Relaxed crystal structures

Zn7Ni8SnO16 (R-3m), relaxed in r2SCAN+U:
{"group": "R-3m", "cell": {"a": 6.06, "c": 29.682}, "sites": [["Zn", "3a", 0, 0, 0], ["Zn", "9d", 0.5, 0, 0.5], ["Zn", "9e", 0.5, 0, 0], ["Ni", "6c", 0, 0, 0.253], ["Ni", "18h", 0.165, 0.835, 0.0816], ["Sn", "3b", 0, 0, 0.5], ["O", "6c", 0, 0, 0.125], ["O", "6c", 0, 0, 0.3754], ["O", "18h", 0.157, 0.843, 0.213], ["O", "18h", 0.1647, 0.8353, 0.9589]]}

AgZn7Ni8O16 (R-3m), relaxed in r2SCAN+U:
{"group": "R-3m", "cell": {"a": 6.011, "c": 29.469}, "sites": [["Ag", "3a", 0, 0, 0], ["Zn", "3b", 0, 0, 0.5], ["Zn", "9d", 0.5, 0, 0.5], ["Zn", "9e", 0.5, 0, 0], ["Ni", "6c", 0, 0, 0.248], ["Ni", "18h", 0.1662, 0.8338, 0.5828], ["O", "6c", 0, 0, 0.1244], ["O", "6c", 0, 0, 0.3753], ["O", "18h", 0.1571, 0.8429, 0.7121], ["O", "18h", 0.1659, 0.8341, 0.4584]]}

Zn7Ni8SnO16 (R-3m), relaxed in HSE06:
{"group": "R-3m", "cell": {"a": 6.06, "c": 29.644}, "sites": [["Zn", "3a", 0, 0, 0], ["Zn", "9d", 0.5, 0, 0.5], ["Zn", "9e", 0.5, 0, 0], ["Ni", "6c", 0, 0, 0.2528], ["Ni", "18h", 0.1651, 0.8349, 0.0816], ["Sn", "3b", 0, 0, 0.5], ["O", "6c", 0, 0, 0.1249], ["O", "6c", 0, 0, 0.3756], ["O", "18h", 0.1569, 0.8431, 0.2131], ["O", "18h", 0.1647, 0.8353, 0.9587]]}

AgZn7Ni8O16 (R-3m), relaxed in HSE06:
{"group": "R-3m", "cell": {"a": 6.009, "c": 29.465}, "sites": [["Ag", "3a", 0, 0, 0], ["Zn", "3b", 0, 0, 0.5], ["Zn", "9d", 0.5, 0, 0.5], ["Zn", "9e", 0.5, 0, 0], ["Ni", "6c", 0, 0, 0.2482], ["Ni", "18h", 0.1662, 0.8338, 0.5828], ["O", "6c", 0, 0, 0.1242], ["O", "6c", 0, 0, 0.3754], ["O", "18h", 0.1574, 0.8426, 0.7122], ["O", "18h", 0.166, 0.834, 0.4582]]}

CaZn7Ni8O16 (R-3m), relaxed in r2SCAN+U:
{"group": "R-3m", "cell": {"a": 6.03, "c": 29.433}, "sites": [["Ca", "3a", 0, 0, 0], ["Zn", "3b", 0, 0, 0.5], ["Zn", "9d", 0.5, 0, 0.5], ["Zn", "9e", 0.5, 0, 0], ["Ni", "6c", 0, 0, 0.2488], ["Ni", "18h", 0.1658, 0.8342, 0.5824], ["O", "6c", 0, 0, 0.1242], ["O", "6c", 0, 0, 0.3755], ["O", "18h", 0.1596, 0.8404, 0.7113], ["O", "18h", 0.1656, 0.8344, 0.4585]]}

CdZn7Ni8O16 (R-3m), relaxed in r2SCAN+U:
{"group": "R-3m", "cell": {"a": 6.026, "c": 29.479}, "sites": [["Cd", "3a", 0, 0, 0], ["Zn", "3b", 0, 0, 0.5], ["Zn", "9d", 0.5, 0, 0.5], ["Zn", "9e", 0.5, 0, 0], ["Ni", "6c", 0, 0, 0.2483], ["Ni", "18h", 0.1657, 0.8343, 0.5824], ["O", "6c", 0, 0, 0.1244], ["O", "6c", 0, 0, 0.3754], ["O", "18h", 0.1597, 0.8403, 0.7114], ["O", "18h", 0.1657, 0.8343, 0.4585]]}

LiZn7Ni8O16 (R-3m), relaxed in r2SCAN+U:
{"group": "R-3m", "cell": {"a": 5.952, "c": 29.134}, "sites": [["Li", "3a", 0, 0, 0], ["Zn", "3b", 0, 0, 0.5], ["Zn", "9d", 0.5, 0, 0.5], ["Zn", "9e", 0.5, 0, 0], ["Ni", "6c", 0, 0, 0.2506], ["Ni", "18h", 0.1652, 0.8348, 0.0822], ["O", "6c", 0, 0, 0.1243], ["O", "6c", 0, 0, 0.3759], ["O", "18h", 0.1644, 0.8356, 0.7096], ["O", "18h", 0.166, 0.834, 0.4577]]}

MgZn7Ni8O16 (R-3m), relaxed in r2SCAN+U:
{"group": "R-3m", "cell": {"a": 5.977, "c": 29.229}, "sites": [["Mg", "3a", 0, 0, 0], ["Zn", "3b", 0, 0, 0.5], ["Zn", "9d", 0.5, 0, 0.5], ["Zn", "9e", 0.5, 0, 0], ["Ni", "6c", 0, 0, 0.2506], ["Ni", "18h", 0.1666, 0.8334, 0.0833], ["O", "6c", 0, 0, 0.1244], ["O", "6c", 0, 0, 0.3757], ["O", "18h", 0.1653, 0.8347, 0.9582], ["O", "18h", 0.1665, 0.8335, 0.2091]]}
